Relaxed structures from a DFT study of these cases:
- MoO2Br2 adsorbed on a full inhibitor layer of (dimethylamino)trimethylsilane (bound by SiMe3(NMe2) + H* → SiC3H9* + C2H7N; 2.8 per nm²) on amorphous SiO2 with 4.1 OH per nm²
- the reaction O-H* + MoO2Br2 → O-MoO2Br* + HBr at a full inhibitor layer of (dimethylamino)trimethylsilane (bound by SiMe3(NMe2) + H* → SiC3H9* + C2H7N; 2.8 per nm²) on amorphous SiO2 with 4.1 OH per nm²
- the reaction O-[C3H9Si]* + MoO2Br2 → O-MoOBr2(O[C3H9Si])* at a full inhibitor layer of (dimethylamino)trimethylsilane (bound by SiMe3(NMe2) + H* → SiC3H9* + C2H7N; 2.8 per nm²) on amorphous SiO2 with 4.1 OH per nm²
- MoO2Br2 adsorbed on a full inhibitor layer of (dimethylamino)trimethylsilane (bound by SiMe3(NMe2) + H* → SiC3H9* + C2H7N; 2.8 per nm²), less one molecule per cell, on amorphous SiO2 with 4.1 OH per nm²
- the reaction O-H* + MoO2Br2 → O-MoO2Br* + HBr at a full inhibitor layer of (dimethylamino)trimethylsilane (bound by SiMe3(NMe2) + H* → SiC3H9* + C2H7N; 2.8 per nm²), less one molecule per cell, on amorphous SiO2 with 4.1 OH per nm²
- the reaction O-[C3H9Si]* + MoO2Br2 → O-MoO2Br* + [C3H9Si]Br at a full inhibitor layer of (dimethylamino)trimethylsilane (bound by SiMe3(NMe2) + H* → SiC3H9* + C2H7N; 2.8 per nm²), less one molecule per cell, on amorphous SiO2 with 4.1 OH per nm²

They can include metastable forms and reference structures, such as a clean host or a free molecule. Learned potentials proposed many of the starting structures, and made any amorphous part.

A slab (Br2C9H36MoO62Si32), relaxed in r2SCAN+rVV10 with the first 34 atoms held:
142
Lattice="12.0481 0 0 -0.1842 12.0409 0 0 0 27.5" pbc="T T F"
H 6.495 8.504 6
H 1.397 2.37 6.221
H 5.891 4.253 6.189
H 11.44 11.547 6.235
O 0.269 11.591 6.618
O 0.771 2.226 6.933
O 8.161 3.645 7.092
H 10.633 4.226 7.212
Si 6.606 3.958 7.436
Si 6.571 8.685 7.449
Si 0.771 0.764 7.654
O 7.192 10.182 7.743
H 2.94 4.14 7.884
Si 9.444 3.98 8.027
O 5.941 2.668 8.148
O 7.549 7.546 8.092
O 5.076 8.57 8.086
O 2.237 0.405 8.21
O 6.488 5.182 8.481
O 9.145 0.083 8.704
O 11.695 0.874 8.784
O 9.067 5.368 8.81
O 3.884 10.753 8.875
O 9.703 2.679 8.951
Si 7.654 6.183 8.968
Si 7.948 10.878 9
Si 3.326 0.06 9.347
Si 10.2 1.178 9.301
Si 4.285 9.267 9.312
O 8.806 9.659 9.647
O 2.968 8.441 9.835
O 6.863 11.426 10.101
O 5.329 9.28 10.562
O 2.308 11.819 10.685
Si 3.014 4.305 9.33
O 3.032 5.9 9.464
O 4.47 1.162 9.662
Si 5.358 2.515 9.657
O 4.377 3.743 9.99
O 1.799 3.622 10.157
O 7.304 6.446 10.522
Si 2.856 7.024 10.58
O 6.548 2.636 10.756
O 10.343 1.097 10.907
Si 9.222 9.479 11.205
O 1.411 6.781 11.283
O 10.706 10.019 11.464
O 11.747 3.274 11.567
O 4.135 7.044 11.594
O 9.053 3.184 11.737
Si 1.314 3.332 11.678
O 9.021 7.962 11.71
Si 7.123 11.472 11.718
Si 10.46 2.368 11.921
Si 7.679 7.081 11.948
Si 4.974 8.411 11.921
Si 7.612 2.462 11.959
Si 2.007 0.309 12.13
O 7.903 0.878 12.071
O 8.216 10.367 12.086
O 1.992 1.942 12.21
O 0.316 11.861 12.365
O 6.418 7.973 12.521
O 1.718 4.588 12.657
Si 1.19 6.132 12.76
Si 11.385 10.658 12.788
O 5.932 11.196 12.783
O 3.992 9.266 12.876
O 7.99 5.972 13.076
O 2.761 11.645 13.251
O 10.694 1.87 13.428
O 7.095 2.886 13.433
O 11.732 6.104 13.386
O 0.214 9.417 13.354
O 1.928 7.241 13.705
O 10.278 11.306 13.792
Si 3.374 10.311 13.951
Si 1.149 8.538 14.338
H 4.258 3.198 14.418
Si 5.953 11.318 14.43
Si 10.209 0.739 14.482
H 5.076 4.764 14.492
Si 8.3 6.23 14.656
O 6.106 0.848 14.78
O 8.676 1.166 14.837
Si 7.267 1.96 14.772
O 9.712 7.027 14.767
H 6.713 7.795 14.795
Si 11.248 6.604 14.867
O 2.277 9.547 14.875
O 4.539 10.745 14.957
H 1.746 2.017 15.112
C 4.504 4.037 15.075
O 7.139 10.524 15.158
O 7.104 7.09 15.322
H 0.546 3.274 15.434
H 3.57 4.518 15.373
O 0.098 7.882 15.393
O 8.574 4.901 15.526
H 7.896 4.213 15.729
O 11.044 0.748 15.829
C 1.185 2.522 15.904
O 6.972 2.935 16.035
O 11.552 5.511 16.035
H 9.967 10.188 16.354
H 1.908 3.041 16.535
H 9.256 8.576 16.492
H 1.523 11.422 16.528
Si 5.449 3.495 16.582
O 2.238 6.111 16.716
Si 7.537 10.335 16.793
Si 0.165 1.297 16.867
H 4.367 1.268 16.858
C 9.228 9.588 16.89
H 6.131 8.308 17.14
H 9.108 5.311 17.202
H 6.296 5.739 17.223
H 8.569 0.583 17.341
Mo 0.719 5.984 17.431
C 1 11.87 17.376
H 6.81 0.501 17.51
C 4.594 2.123 17.498
C 6.227 9.29 17.6
H 5.254 9.785 17.565
C 5.805 4.905 17.726
C 7.555 11.989 17.653
H 0.37 11.095 17.822
H 3.652 2.503 17.903
H 9.537 9.539 17.939
H 10.706 2.873 18.039
H 1.938 0.111 18.116
H 4.859 5.281 18.126
H 5.19 1.779 18.346
C 11.315 2.012 18.323
O 0.841 4.685 18.485
Br 9.483 5.771 18.532
H 6.427 4.593 18.568
H 10.65 1.255 18.747
H 6.484 9.137 18.652
H 7.659 11.809 18.728
Br 0.496 7.975 18.777
H 11.999 2.342 19.107

A slab (BrC9H35MoO62Si32), relaxed in r2SCAN+rVV10 with the first 34 atoms held:
140
Lattice="12.0481 0 0 -0.1842 12.0409 0 0 0 27.5" pbc="T T F"
H 6.495 8.504 6
H 1.397 2.37 6.221
H 5.891 4.253 6.189
H 11.44 11.547 6.235
O 0.269 11.591 6.618
O 0.771 2.226 6.933
O 8.161 3.645 7.092
H 10.633 4.226 7.212
Si 6.606 3.958 7.436
Si 6.571 8.685 7.449
Si 0.771 0.764 7.654
O 7.192 10.182 7.743
H 2.94 4.14 7.884
Si 9.444 3.98 8.027
O 5.941 2.668 8.148
O 7.549 7.546 8.092
O 5.076 8.57 8.086
O 2.237 0.405 8.21
O 6.488 5.182 8.481
O 9.145 0.083 8.704
O 11.695 0.874 8.784
O 9.067 5.368 8.81
O 3.884 10.753 8.875
O 9.703 2.679 8.951
Si 7.654 6.183 8.968
Si 7.948 10.878 9
Si 3.326 0.06 9.347
Si 10.2 1.178 9.301
Si 4.285 9.267 9.312
O 8.806 9.659 9.647
O 2.968 8.441 9.835
O 6.863 11.426 10.101
O 5.329 9.28 10.562
O 2.308 11.819 10.685
Si 3.01 4.304 9.33
O 3.024 5.899 9.468
O 4.471 1.162 9.661
Si 5.358 2.516 9.659
O 4.372 3.742 9.988
O 1.791 3.621 10.154
O 7.303 6.459 10.518
Si 2.854 7.025 10.582
O 6.541 2.64 10.767
O 10.344 1.1 10.906
Si 9.223 9.481 11.204
O 1.411 6.785 11.292
O 10.709 10.021 11.449
O 11.743 3.277 11.579
O 4.135 7.043 11.593
O 9.047 3.181 11.749
Si 1.311 3.33 11.677
O 9.024 7.966 11.711
Si 7.122 11.471 11.718
Si 10.455 2.367 11.926
Si 7.686 7.081 11.949
Si 4.977 8.409 11.923
Si 7.605 2.46 11.973
Si 2.008 0.309 12.129
O 7.904 0.876 12.069
O 8.217 10.368 12.085
O 1.99 1.942 12.205
O 0.318 11.858 12.363
O 6.416 7.957 12.531
O 1.73 4.586 12.653
Si 1.2 6.128 12.767
Si 11.394 10.647 12.774
O 5.928 11.196 12.779
O 3.991 9.262 12.878
O 8.02 5.953 13.044
O 2.766 11.648 13.247
O 0.23 9.402 13.32
O 10.693 1.851 13.426
O 11.748 6.085 13.409
O 7.089 2.864 13.453
O 1.934 7.236 13.718
O 10.286 11.278 13.787
Si 3.371 10.313 13.949
Si 1.152 8.542 14.331
Si 5.95 11.309 14.425
Si 10.218 0.71 14.475
H 4.282 3.408 14.586
Si 8.364 6.081 14.634
H 5.25 4.887 14.651
O 6.111 0.834 14.794
O 8.686 1.124 14.84
Si 7.283 1.936 14.79
O 9.721 6.976 14.788
H 6.621 7.446 14.842
Si 11.265 6.599 14.884
O 2.27 9.557 14.875
O 4.536 10.741 14.956
H 0.668 3.219 15.142
O 7.132 10.499 15.143
H 1.78 1.845 15.197
C 4.637 4.206 15.246
O 8.765 4.702 15.338
O 7.128 6.824 15.373
O 0.087 7.906 15.387
H 3.766 4.768 15.593
H 8.102 4.106 15.738
O 11.088 0.704 15.805
C 1.189 2.531 15.812
O 7.035 2.878 16.083
O 11.652 5.537 16.075
H 1.89 3.109 16.416
H 9.925 10.154 16.416
H 9.223 8.534 16.471
Si 5.584 3.522 16.694
O 2.343 6.512 16.693
Si 7.478 10.264 16.776
H 4.355 1.366 16.878
Si -0.019 1.573 16.859
C 9.173 9.531 16.906
H 6.109 8.195 17.062
H 10.389 3.384 17.227
H 8.417 0.533 17.339
H 1.302 11.707 17.305
H 6.678 5.616 17.447
Mo 0.87 6.071 17.38
H 5.178 9.652 17.437
C 4.61 2.189 17.549
C 6.16 9.181 17.521
H 6.673 0.365 17.567
C 7.448 11.896 17.675
C 0.863 0.324 17.916
H 3.676 2.621 17.92
C 10.869 2.63 17.856
C 6.096 4.821 17.913
H 9.446 9.453 17.962
H 10.085 2.003 18.289
O 1.199 4.736 18.346
H 5.143 1.783 18.411
H 5.207 5.28 18.355
H -0.036 11.74 18.457
H 6.367 9.037 18.585
H 1.508 0.811 18.651
H 11.381 3.14 18.672
H 6.684 4.383 18.723
H 7.599 11.709 18.742
Br 0.093 7.809 18.847

A slab (C9H36O60Si32), relaxed in r2SCAN+rVV10 with the first 34 atoms held:
137
Lattice="12.0481 0 0 -0.1842 12.0409 0 0 0 27.5" pbc="T T F"
H 6.495 8.504 6
H 1.397 2.37 6.221
H 5.891 4.253 6.189
H 11.44 11.547 6.235
O 0.269 11.591 6.618
O 0.771 2.226 6.933
O 8.161 3.645 7.092
H 10.633 4.226 7.212
Si 6.606 3.958 7.436
Si 6.571 8.685 7.449
Si 0.771 0.764 7.654
O 7.192 10.182 7.743
H 2.94 4.14 7.884
Si 9.444 3.98 8.027
O 5.941 2.668 8.148
O 7.549 7.546 8.092
O 5.076 8.57 8.086
O 2.237 0.405 8.21
O 6.488 5.182 8.481
O 9.145 0.083 8.704
O 11.695 0.874 8.784
O 9.067 5.368 8.81
O 3.884 10.753 8.875
O 9.703 2.679 8.951
Si 7.654 6.183 8.968
Si 7.948 10.878 9
Si 3.326 0.06 9.347
Si 10.2 1.178 9.301
Si 4.285 9.267 9.312
O 8.806 9.659 9.647
O 2.968 8.441 9.835
O 6.863 11.426 10.101
O 5.329 9.28 10.562
O 2.308 11.819 10.685
Si 3.013 4.302 9.327
O 3.041 5.898 9.452
O 4.472 1.16 9.661
Si 5.356 2.515 9.656
O 4.373 3.74 9.991
O 1.796 3.616 10.149
O 7.289 6.453 10.515
Si 2.86 7.019 10.569
O 6.542 2.639 10.758
O 10.337 1.1 10.907
Si 9.212 9.479 11.211
O 1.414 6.774 11.259
O 10.693 10.013 11.501
O 11.738 3.275 11.556
O 4.139 7.038 11.584
O 9.041 3.186 11.745
Si 1.306 3.326 11.669
O 9.007 7.962 11.704
Si 7.114 11.476 11.719
Si 10.451 2.374 11.916
Si 7.671 7.079 11.943
Si 4.971 8.406 11.919
Si 7.6 2.463 11.965
Si 1.994 0.294 12.13
O 7.899 0.88 12.072
O 8.204 10.369 12.091
O 1.97 1.929 12.202
O 0.31 11.831 12.373
O 6.41 7.962 12.531
O 1.717 4.582 12.642
Si 1.185 6.129 12.737
Si 11.379 10.639 12.827
O 5.916 11.215 12.782
O 3.991 9.258 12.877
O 7.986 5.951 13.045
O 11.727 6.134 13.333
O 2.741 11.623 13.256
O 10.69 1.877 13.423
O 7.07 2.877 13.44
O 0.183 9.395 13.417
O 1.946 7.223 13.685
O 10.299 11.316 13.847
Si 3.353 10.287 13.956
Si 1.134 8.482 14.363
Si 5.928 11.325 14.427
Si 10.21 0.762 14.492
Si 8.352 6.158 14.62
H 4.245 3.524 14.675
O 9.714 7.035 14.718
O 6.084 0.853 14.804
O 8.664 1.15 14.827
Si 7.259 1.952 14.776
H 5.199 5.008 14.788
H 6.629 7.542 14.817
H 1.893 1.801 14.946
Si 11.244 6.539 14.86
O 2.269 9.506 14.883
O 4.52 10.74 14.957
O 7.122 10.535 15.147
H 0.814 3.189 15.181
C 4.611 4.29 15.363
O 8.726 4.788 15.385
O 7.116 6.909 15.355
O 0.134 7.76 15.415
C 1.374 2.405 15.695
H 8.048 4.16 15.712
H 3.738 4.819 15.756
O 11.024 0.861 15.856
H 10.571 4.776 15.924
O 11.391 5.293 15.875
O 7.029 2.916 16.059
H 2.137 2.898 16.301
H 9.28 8.615 16.332
H 9.97 10.236 16.377
H 1.33 11.284 16.563
Si 5.615 3.555 16.745
Si 0.261 1.372 16.766
C 9.229 9.578 16.836
Si 7.534 10.317 16.765
H 4.408 1.39 16.94
H 6.179 8.255 17.108
H 8.557 0.555 17.35
C 0.955 11.896 17.388
H 6.801 0.463 17.533
H 6.738 5.641 17.472
H 5.249 9.712 17.488
C 4.681 2.202 17.617
C 6.235 9.245 17.56
C 7.549 11.953 17.662
H 11.126 3.273 17.83
H 9.518 9.431 17.881
H 1.996 0.126 18.01
H 3.758 2.616 18.033
C 6.204 4.825 17.962
H 0.29 11.271 17.988
C 11.613 2.361 18.18
H 5.253 1.787 18.448
H 5.355 5.262 18.493
H 6.464 9.114 18.621
H 10.88 1.776 18.74
H 6.866 4.374 18.704
H 7.664 11.758 18.733
H 0.354 2.66 18.875

A slab (Br2C9H36MoO62Si32), relaxed in r2SCAN+rVV10 with the first 34 atoms held:
142
Lattice="12.0481 0 0 -0.1842 12.0409 0 0 0 27.5" pbc="T T F"
H 6.495 8.504 6
H 1.397 2.37 6.221
H 5.891 4.253 6.189
H 11.44 11.547 6.235
O 0.269 11.591 6.618
O 0.771 2.226 6.933
O 8.161 3.645 7.092
H 10.633 4.226 7.212
Si 6.606 3.958 7.436
Si 6.571 8.685 7.449
Si 0.771 0.764 7.654
O 7.192 10.182 7.743
H 2.94 4.14 7.884
Si 9.444 3.98 8.027
O 5.941 2.668 8.148
O 7.549 7.546 8.092
O 5.076 8.57 8.086
O 2.237 0.405 8.21
O 6.488 5.182 8.481
O 9.145 0.083 8.704
O 11.695 0.874 8.784
O 9.067 5.368 8.81
O 3.884 10.753 8.875
O 9.703 2.679 8.951
Si 7.654 6.183 8.968
Si 7.948 10.878 9
Si 3.326 0.06 9.347
Si 10.2 1.178 9.301
Si 4.285 9.267 9.312
O 8.806 9.659 9.647
O 2.968 8.441 9.835
O 6.863 11.426 10.101
O 5.329 9.28 10.562
O 2.308 11.819 10.685
Si 2.998 4.295 9.328
O 3.024 5.891 9.455
O 4.479 1.159 9.666
Si 5.36 2.521 9.67
O 4.361 3.737 9.99
O 1.776 3.601 10.142
O 7.306 6.447 10.518
Si 2.862 7.018 10.569
O 6.516 2.672 10.82
O 10.312 1.074 10.907
Si 9.246 9.491 11.197
O 1.417 6.778 11.265
O 10.741 9.995 11.448
O 11.732 3.218 11.592
O 4.148 7.03 11.574
Si 1.3 3.298 11.666
O 9.029 7.98 11.7
Si 7.114 11.453 11.726
O 9.041 3.154 11.802
Si 7.673 7.121 11.923
Si 4.965 8.408 11.913
Si 10.443 2.316 11.952
Si 7.586 2.458 12.023
Si 2.01 0.284 12.136
O 7.841 0.874 12.088
O 8.262 10.4 12.084
O 1.992 1.917 12.197
O 0.325 11.82 12.366
O 6.425 8.016 12.477
O 1.705 4.561 12.629
Si 1.175 6.106 12.726
Si 11.441 10.579 12.786
O 5.952 11.134 12.816
O 3.965 9.245 12.859
O 7.986 6.042 13.074
O 11.705 6.134 13.297
O 0.267 9.329 13.316
O 2.746 11.608 13.265
O 10.684 1.772 13.443
O 7.142 2.835 13.559
O 1.955 7.147 13.713
O 10.368 11.189 13.845
Si 3.344 10.26 13.958
Si 1.147 8.433 14.345
Si 10.254 0.621 14.506
Si 5.936 11.247 14.464
Si 8.213 6.42 14.643
H 3.415 4.426 14.748
O 6.118 0.776 14.84
O 8.685 0.912 14.79
H 0.606 2.73 14.781
H 5.086 3.884 14.796
H 7.3 4.441 14.821
H 2.045 1.714 14.924
Si 7.346 1.813 14.852
Si 11.325 6.431 14.88
O 9.753 6.752 14.921
H 7.264 8.494 14.859
O 2.271 9.459 14.877
O 4.507 10.698 14.965
H 4.689 5.58 15.154
O 7.241 7.575 15.165
O 7.086 10.401 15.213
C 4.364 4.544 15.278
O 7.772 5.045 15.417
O 0.101 7.759 15.378
C 1.298 2.273 15.491
O 11.796 5.21 15.807
O 11.04 0.708 15.885
H 1.802 3.094 15.998
H 11.181 4.473 15.973
O 7.237 2.701 16.188
H 1.32 11.079 16.311
O 9.908 3.387 16.394
H 9.383 8.696 16.417
H 9.919 10.375 16.561
Si 0.354 1.204 16.698
H 3.682 1.724 16.652
Si 7.476 10.246 16.872
C 9.223 9.63 16.953
Si 4.109 4.133 17.073
Mo 8.471 3.754 17.233
C 1.08 11.698 17.175
H 1.761 4.907 17.269
H 8.372 0.526 17.408
H 6.333 8.084 17.355
H 5.21 9.45 17.419
C 4.116 2.313 17.46
H 6.618 0.362 17.595
H 5.144 1.977 17.597
H 2.902 6.173 17.704
C 6.224 9.122 17.664
H 2.017 11.924 17.689
C 7.391 11.894 17.723
C 2.699 5.103 17.793
H 0.469 11.095 17.853
H 9.489 9.455 18
H 11.799 3.199 18.08
Br 9.14 5.966 18.126
C 11.95 2.132 18.246
Br 5.909 4.95 18.239
H 3.565 2.108 18.38
H 11.036 1.736 18.695
O 8.546 2.859 18.651
H 6.333 9.17 18.751
H 7.522 11.725 18.795
H 2.558 4.874 18.851
H 0.704 2.02 18.982

A slab (BrC6H27MoO62Si31), relaxed in r2SCAN+rVV10 with the first 34 atoms held:
128
Lattice="12.0481 0 0 -0.1842 12.0409 0 0 0 27.5" pbc="T T F"
H 6.495 8.504 6
H 1.397 2.37 6.221
H 5.891 4.253 6.189
H 11.44 11.547 6.235
O 0.269 11.591 6.618
O 0.771 2.226 6.933
O 8.161 3.645 7.092
H 10.633 4.226 7.212
Si 6.606 3.958 7.436
Si 6.571 8.685 7.449
Si 0.771 0.764 7.654
O 7.192 10.182 7.743
H 2.94 4.14 7.884
Si 9.444 3.98 8.027
O 5.941 2.668 8.148
O 7.549 7.546 8.092
O 5.076 8.57 8.086
O 2.237 0.405 8.21
O 6.488 5.182 8.481
O 9.145 0.083 8.704
O 11.695 0.874 8.784
O 9.067 5.368 8.81
O 3.884 10.753 8.875
O 9.703 2.679 8.951
Si 7.654 6.183 8.968
Si 7.948 10.878 9
Si 3.326 0.06 9.347
Si 10.2 1.178 9.301
Si 4.285 9.267 9.312
O 8.806 9.659 9.647
O 2.968 8.441 9.835
O 6.863 11.426 10.101
O 5.329 9.28 10.562
O 2.308 11.819 10.685
Si 2.996 4.294 9.328
O 3.005 5.89 9.455
O 4.476 1.163 9.667
Si 5.356 2.524 9.668
O 4.365 3.745 9.986
O 1.785 3.585 10.143
O 7.315 6.451 10.518
Si 2.854 7.018 10.571
O 6.512 2.675 10.82
O 10.298 1.072 10.908
Si 9.248 9.501 11.198
O 1.411 6.785 11.271
O 10.737 10.017 11.456
O 11.727 3.217 11.562
O 4.15 7.021 11.564
Si 1.296 3.294 11.665
O 9.035 7.991 11.705
Si 7.107 11.447 11.724
O 9.033 3.151 11.804
Si 10.443 2.322 11.942
Si 7.685 7.124 11.924
Si 4.965 8.399 11.911
Si 7.578 2.456 12.022
Si 2.013 0.284 12.138
O 7.812 0.871 12.106
O 8.268 10.412 12.088
O 1.986 1.917 12.212
O 0.326 11.827 12.364
O 6.426 8.004 12.478
O 1.685 4.561 12.625
Si 1.154 6.103 12.727
Si 11.445 10.591 12.794
O 5.94 11.097 12.797
O 3.953 9.222 12.859
O 8.028 6.038 13.06
O 11.68 6.131 13.296
O 0.257 9.33 13.315
O 2.746 11.59 13.258
O 10.698 1.795 13.436
O 7.139 2.835 13.565
O 1.928 7.142 13.72
O 10.402 11.211 13.883
Si 3.329 10.238 13.957
Si 1.121 8.425 14.35
Si 5.927 11.209 14.442
Si 10.282 0.656 14.512
Si 8.204 6.348 14.648
H 7.312 4.355 14.687
O 6.121 0.74 14.804
O 8.705 0.925 14.786
Si 7.34 1.777 14.828
Si 11.328 6.387 14.893
H 7.301 8.441 14.851
O 2.248 9.454 14.881
O 9.74 6.607 15.033
O 4.502 10.667 14.958
H 2.058 1.222 15.11
O 7.258 7.529 15.17
O 7.088 10.38 15.195
O 7.685 4.963 15.351
O 0.052 7.758 15.366
H 1.298 2.776 15.493
O 11.879 5.161 15.769
O 11.05 0.833 15.889
C 1.668 1.84 15.922
O 7.214 2.627 16.196
H 11.232 4.559 16.176
H 9.836 10.025 16.372
H 0.815 10.656 16.505
H 2.511 2.089 16.571
H 9.167 8.427 16.713
O 9.838 3.777 16.825
Si 0.331 0.973 16.88
Si 7.428 10.221 16.861
C 9.122 9.477 16.994
H 5.917 8.261 17.116
Mo 8.223 3.741 17.337
H 8.51 0.432 17.409
C 0.647 11.294 17.374
H 6.743 0.428 17.555
C 6.062 9.215 17.62
H 5.122 9.77 17.582
C 7.463 11.876 17.703
H 1.576 11.308 17.949
H 9.463 9.559 18.03
H -0.12 10.822 17.992
H 11.825 3.011 18.191
Br 7.602 5.886 18.295
C 11.893 1.941 18.388
O 8.242 2.824 18.742
H 6.287 9.017 18.671
H 10.928 1.612 18.783
H 7.552 11.695 18.778
H 0.591 1.794 19.173
